Relaxed structures from a DFT study of a free-standing (210) film of 16 cation layers cut from rock salt (Fm-3m) MgO; bare

They can include metastable forms, forms that only their symmetry keeps from distorting, and reference structures, such as a clean host or a free molecule. Many lattices were held, and may come from another functional. Learned potentials proposed many of the starting structures, and made any amorphous part.

A film (16 Mg and 16 O atoms), relaxed in r2SCAN+rVV10:
32
Lattice="4.1869 0 0 2.0934 4.6811 0 0 0 28.1" pbc="T T F"
O 4.187 1.716 7.012
Mg 2.093 1.677 7.097
O 4.187 4.667 8.038
Mg 4.187 0.03 8.053
O 2.093 2.813 8.812
Mg 4.187 2.809 8.784
Mg 2.093 0.926 9.867
O 4.187 0.944 9.867
Mg 2.093 3.741 10.776
O 4.187 3.736 10.773
O 2.093 1.88 11.704
Mg 4.187 1.882 11.705
O 4.187 0.002 12.647
Mg 4.187 4.68 12.646
Mg 2.093 2.812 13.585
O 4.187 2.81 13.585
O 2.093 0.94 14.515
Mg 4.187 0.938 14.516
O 2.093 3.748 15.453
Mg 4.187 3.75 15.454
Mg 2.093 1.867 16.395
O 4.187 1.87 16.396
O 2.093 0.013 17.327
Mg 4.187 0.008 17.324
O 2.093 2.805 18.233
Mg 4.187 2.823 18.233
Mg 2.093 0.94 19.316
O 4.187 0.937 19.288
Mg 2.093 3.72 20.047
O 4.187 3.764 20.062
Mg 4.187 2.072 21.003
O 2.093 2.033 21.088
